Relaxed point defects in V3SiC2 (P63/mmc)

Each is one defect in a periodic cell, named by the atoms that it adds and removes. Nearby atoms may have rearranged, and its site needn't be the most stable one. Unless it was free, the lattice is the bulk crystal's, which may come from another functional.

O in place of one C atom (C35OSi18V54), relaxed in PBEsol:
108
Lattice="-8.6941 0 0 4.3471 -7.5293 0 0 0 16.9375" pbc="T T T"
V -4.345 -7.528 0.002
V -1.447 -7.528 0.002
V 1.452 -7.528 0.002
V -5.794 -5.018 0.002
V -2.896 -5.018 0.002
V 0.002 -5.019 0.003
V -7.242 -2.508 0.003
V -4.345 -2.509 0.002
V -1.447 -2.508 0.003
C -2.895 -6.692 1.217
C 0.002 -6.691 1.218
C 2.9 -6.692 1.217
C -4.345 -4.181 1.217
C -1.448 -4.183 1.217
C 1.453 -4.183 1.217
C -5.794 -1.672 1.218
C -2.895 -1.672 1.218
C 0.002 -1.67 1.217
V -4.345 -5.855 2.293
V -1.447 -5.855 2.298
V 1.451 -5.855 2.298
V -5.794 -3.345 2.298
V -2.896 -3.345 2.298
V 0.002 -3.345 2.289
V -7.243 -0.835 2.298
V -4.345 -0.835 2.29
V -1.446 -0.835 2.298
Si -4.345 -7.521 4.233
Si -5.788 -5.022 4.233
Si -2.902 -5.022 4.233
Si 0.002 -5.006 4.229
Si -4.345 -2.498 4.231
Si -1.436 -2.515 4.229
Si 1.44 -2.515 4.229
Si -5.785 -0.004 4.231
Si -2.905 -0.004 4.232
V -4.345 -5.855 6.197
V -1.444 -5.864 6.158
V 1.449 -5.864 6.158
V -5.787 -3.339 6.158
V -2.902 -3.339 6.158
V 0.002 -3.345 6.19
V -7.234 -0.833 6.158
V -4.345 -0.835 6.172
V -1.456 -0.833 6.158
C -1.444 -4.18 7.249
C 1.448 -4.18 7.249
C 0.002 -1.675 7.249
C -2.899 -6.69 7.26
C 0.002 -6.691 7.252
C 2.903 -6.69 7.26
C -4.345 -4.185 7.26
C -5.794 -1.672 7.252
C -2.895 -1.672 7.252
V -2.824 -4.977 8.404
V 2.828 -4.976 8.404
V 0.002 -0.082 8.404
V -1.458 -7.521 8.467
V 1.463 -7.521 8.467
V 0.002 -5.025 8.479
V -7.237 -2.505 8.479
V -4.345 -2.522 8.467
V -1.453 -2.505 8.479
O -4.345 -5.855 9.732
C -1.456 -5.85 9.679
C 1.461 -5.85 9.679
C -5.793 -3.356 9.679
C -2.897 -3.356 9.679
C 0.002 -3.345 9.689
C -7.252 -0.829 9.679
C -4.345 -0.835 9.673
C -1.438 -0.829 9.679
V -2.862 -6.711 10.82
V 0.002 -6.704 10.765
V 2.867 -6.711 10.819
V -1.452 -4.185 10.761
V 1.456 -4.185 10.762
V -4.345 -4.143 10.82
V -5.783 -1.666 10.765
V -2.906 -1.666 10.765
V 0.002 -1.666 10.762
Si -5.796 -5.017 12.713
Si -2.893 -5.017 12.713
Si 0.002 -5.023 12.707
Si -7.238 -2.506 12.707
Si -4.345 -2.499 12.708
Si -1.451 -2.507 12.707
Si -8.692 -0.001 12.713
Si -5.786 -0.003 12.708
Si -2.902 -0.003 12.708
V -2.895 -6.691 14.645
V 0.002 -6.69 14.649
V 2.9 -6.691 14.646
V -4.345 -4.181 14.645
V -1.445 -4.18 14.649
V 1.449 -4.18 14.649
V -5.795 -1.673 14.649
V -2.894 -1.673 14.649
V 0.002 -1.674 14.649
C -4.345 -5.855 15.723
C -1.447 -5.853 15.725
C 1.452 -5.853 15.725
C -5.795 -3.346 15.725
C -2.895 -3.346 15.725
C 0.002 -3.345 15.727
C -7.244 -0.836 15.725
C -4.345 -0.835 15.723
C -1.445 -0.836 15.725
